Relaxed structures: Pnma SnSe(100) on R-3m SrNiF6(11-20)

3 cells of SnSe(100) on 2 of SrNiF6(11-20), with [011] along [1-102]; the film is strained by −1.1% and −4.5% in the plane and +1.8% along its normal. The learned potential PET-MAD placed the film on the substrate, for up to three pairs of terminations. DFT then relaxed up to 6 Å on each side of the interface, with the rest of the substrate held and the rest of the film rigid, and the same atoms of each slab alone.

The interface (72 F, 12 Ni, 24 Se, 24 Sn and 12 Sr atoms), relaxed in r2SCAN+rVV10:
144
Lattice="-1.4806 5.8058 0 -9.246 0 0 0 0 57.6" pbc="T T F"
F -5.859 0.705 7.214
F -1.236 0.705 7.214
F -9.523 5.128 7.231
F -4.9 5.128 7.231
Ni -6.937 0.008 8.417
Ni -2.314 0.008 8.417
F -7.752 1.595 8.413
F -3.129 1.595 8.413
F -7.602 4.227 8.387
F -2.979 4.227 8.387
Sr -5.367 2.912 8.621
Sr -0.744 2.912 8.621
F -5.825 0.639 9.683
F -1.202 0.639 9.683
F -9.503 5.171 9.698
F -4.88 5.171 9.698
F -8.801 2.3 10.837
F -4.178 2.3 10.837
F -6.566 3.526 10.828
F -1.943 3.526 10.828
Sr -4.629 0.003 12.026
Sr -0.006 0.003 12.026
F -6.929 1.299 12.051
F -2.306 1.299 12.051
Ni -7.677 2.907 12.067
Ni -3.054 2.907 12.067
F -8.422 4.515 12.064
F -3.8 4.515 12.064
F -8.809 2.296 13.288
F -4.186 2.296 13.288
F -6.541 3.51 13.288
F -1.918 3.51 13.288
F -5.8 0.607 14.354
F -1.177 0.607 14.354
F -9.549 5.199 14.354
F -4.926 5.199 14.354
Ni -6.934 0 15.581
Ni -2.311 0 15.581
F -7.67 1.619 15.581
F -3.047 1.619 15.581
Sr -5.363 2.903 15.581
Sr -0.74 2.903 15.581
F -7.68 4.187 15.581
F -3.057 4.187 15.581
F -5.8 0.607 16.809
F -1.177 0.607 16.809
F -9.549 5.199 16.809
F -4.926 5.199 16.809
F -8.809 2.296 17.875
F -4.186 2.296 17.875
F -6.541 3.51 17.875
F -1.918 3.51 17.875
Sr -4.623 0 19.102
Sr 0 0 19.102
F -6.939 1.284 19.102
F -2.316 1.284 19.102
Ni -7.675 2.903 19.102
Ni -3.052 2.903 19.102
F -8.41 4.521 19.102
F -3.787 4.521 19.102
F -8.809 2.296 20.33
F -4.186 2.296 20.33
F -6.541 3.51 20.33
F -1.918 3.51 20.33
F -5.8 0.607 21.396
F -1.177 0.607 21.396
F -9.549 5.199 21.396
F -4.926 5.199 21.396
Sr -0.755 2.895 22.548
F -3.049 1.598 22.634
F -7.656 4.2 22.612
Ni -8.421 5.8 22.62
Ni -3.779 5.799 22.624
F -7.73 1.594 22.686
Sr -5.376 2.909 22.68
F -3.019 4.191 22.655
F -1.16 0.632 23.868
F -5.846 0.656 23.869
F -9.508 5.113 23.885
F -4.885 5.149 23.873
F -4.205 2.215 24.949
F -6.547 3.578 25.008
F -1.806 3.397 25.082
F -8.786 2.197 25.581
Sr -4.666 0.01 25.838
Sr -10.679 5.682 25.932
F -2.252 1.113 26.344
Ni -2.968 2.751 26.278
F -3.672 4.403 26.467
Ni -7.528 2.961 26.569
F -8.443 4.529 26.638
F -6.747 1.348 26.773
F -4.195 2.127 27.558
F -6.218 3.885 27.568
F -1.752 3.407 27.859
F -8.864 1.963 28.37
Sn -4.479 3.768 28.969
Sn -6.086 0.266 29.72
Sn -0.892 2.745 29.654
Se -2.986 1.372 30.143
Se -10.197 5.261 30.136
Se -6.684 2.873 30.346
Se -9.353 2.187 32.288
Se -5.717 0.113 32.482
Se -3.629 4.216 32.66
Sn -2.758 1.642 32.841
Sn -9.912 5.362 32.863
Sn -6.198 3.426 32.955
Sn -4.964 1.683 35.611
Sn -8.54 3.618 35.611
Sn -2.869 5.554 35.611
Se -7.624 1.029 35.957
Se -1.953 2.964 35.957
Se -5.529 4.9 35.957
Se -1.213 0.06 38.359
Se -4.788 1.995 38.359
Se -8.364 3.931 38.359
Sn -7.801 0.714 38.705
Sn -2.131 2.649 38.705
Sn -5.706 4.584 38.705
Sn -5.553 0.587 41.457
Sn -9.129 2.522 41.457
Sn -3.458 4.457 41.457
Se -2.895 1.244 41.804
Se -6.47 3.179 41.804
Se -10.046 5.114 41.804
Se -5.727 0.279 44.205
Se -9.303 2.214 44.205
Se -3.632 4.149 44.205
Sn -2.716 1.557 44.551
Sn -6.292 3.493 44.551
Sn -9.867 5.428 44.551
Sn -4.933 1.773 47.353
Sn -8.508 3.708 47.353
Sn -2.838 5.643 47.353
Se -7.603 1.102 47.651
Se -1.933 3.037 47.651
Se -5.508 4.972 47.651
Se -1.2 0.146 50.065
Se -4.775 2.081 50.065
Se -8.351 4.017 50.065
Sn -7.759 0.835 50.37
Sn -2.088 2.77 50.37
Sn -5.664 4.705 50.37

The strained slab of Pnma SnSe(100) alone (24 Se and 24 Sn atoms), relaxed in r2SCAN+rVV10:
48
Lattice="-1.4806 5.8058 0 -9.246 0 0 0 0 33.6" pbc="T T F"
Sn -5.653 0.443 6.536
Sn -9.228 2.379 6.535
Sn -3.558 4.313 6.536
Se -2.965 1.135 6.832
Se -6.54 3.071 6.832
Se -10.116 5.006 6.833
Se -5.797 0.169 9.243
Se -9.373 2.104 9.243
Se -3.702 4.038 9.243
Sn -2.809 1.43 9.556
Sn -6.385 3.365 9.556
Sn -9.96 5.301 9.557
Sn -5.008 1.648 12.331
Sn -8.583 3.583 12.331
Sn -2.913 5.519 12.331
Se -7.667 0.994 12.677
Se -1.997 2.929 12.677
Se -5.572 4.864 12.677
Se -1.256 0.025 15.079
Se -4.832 1.96 15.079
Se -8.407 3.895 15.079
Sn -7.845 0.678 15.425
Sn -2.174 2.614 15.425
Sn -5.75 4.549 15.425
Sn -5.597 0.552 18.177
Sn -9.172 2.487 18.177
Sn -3.502 4.422 18.177
Se -2.938 1.208 18.523
Se -6.514 3.144 18.523
Se -10.089 5.079 18.523
Se -5.771 0.244 20.924
Se -9.346 2.179 20.924
Se -3.676 4.114 20.924
Sn -2.76 1.522 21.27
Sn -6.335 3.457 21.27
Sn -9.911 5.393 21.27
Sn -4.976 1.738 24.072
Sn -8.552 3.673 24.072
Sn -2.881 5.608 24.072
Se -7.647 1.066 24.37
Se -1.976 3.002 24.37
Se -5.552 4.937 24.37
Se -1.243 0.111 26.784
Se -4.819 2.046 26.784
Se -8.394 3.981 26.784
Sn -7.802 0.799 27.089
Sn -2.132 2.735 27.089
Sn -5.708 4.67 27.089
